Computed properties of KSnTa2O6 (Fm-3m)

This crystal was derived from KBaTa2O6 (Fm-3m; itself a constructed crystal) by replacing Ba by Sn.

r2SCAN: meta-GGA DFT (VASP), gave the structure
PBEsol: plane-wave DFT (VASP), relaxed for itself
MACE-MPA-0: machine-learned potential, relaxed for itself

Computing times, on virtual CPUs of a shared Intel Xeon server
Method | k-points | One run
r2SCAN (VASP) | 7×7×7 | 3.1 min on 1 CPU
PBEsol (VASP) | 7×7×7 | 77 s on 1 CPU
MS2 (VASP) | 7×7×7 | 3.5 min on 1 CPU
HSE06 (VASP) | 6×6×6 | 8.3 min on 16 CPUs
MACE-MPA-0 | n/a | under 1 s on 1 CPU
One run is the wall time to compute the 10-atom cell from scratch, at fixed geometry with those k-points, plus any analysis of its bands, orbitals and charges, which differs between methods. HSE06 (VASP) takes its exact exchange from every second k-point along each axis.

A machine-learned potential finds that this structure, once disturbed, distorts and gains at least 5 meV per atom. The density of states is a broadened average over interpolated bands, and can be 20% or more from the value at the Fermi level itself.

Formation energy (eV/atom): r2SCAN gives −2.541, PBEsol gives −2.429
Volume per atom (Å³): r2SCAN gives 12.98, PBEsol gives 12.87, MACE-MPA-0 gives 13.23
Bulk modulus (GPa): r2SCAN gives 209, PBEsol gives 206, MACE-MPA-0 gives 172
Density of states at E_F (states/eV per atom): r2SCAN gives 0.27, PBEsol gives 0.27
Shear modulus (GPa): r2SCAN gives 86, PBEsol gives 82, MACE-MPA-0 gives 80
Debye temperature from elasticity (K): r2SCAN gives 470, PBEsol gives 458, MACE-MPA-0 gives 452
Highest phonon at Γ (cm⁻¹): PBEsol gives 849, MACE-MPA-0 gives 742

It has no band gap in r2SCAN, and the states at the Fermi level are mainly Ta d. It has none in HSE06 either.

At 0 K, PBEsol finds it unstable, with imaginary vibration at the zone centre (down to 71i cm⁻¹).

data_KSnTa2O6
_symmetry_space_group_name_H-M 'Fm-3m'
_symmetry_Int_Tables_number 225
_cell_length_a 8.037
_cell_length_b 8.037
_cell_length_c 8.037
_cell_angle_alpha 90
_cell_angle_beta 90
_cell_angle_gamma 90
loop_
_atom_site_label
_atom_site_fract_x
_atom_site_fract_y
_atom_site_fract_z
O1 0 0.25 0.25
K1 0 0 0
Sn1 0 0 0.5
Ta1 0.25 0.25 0.25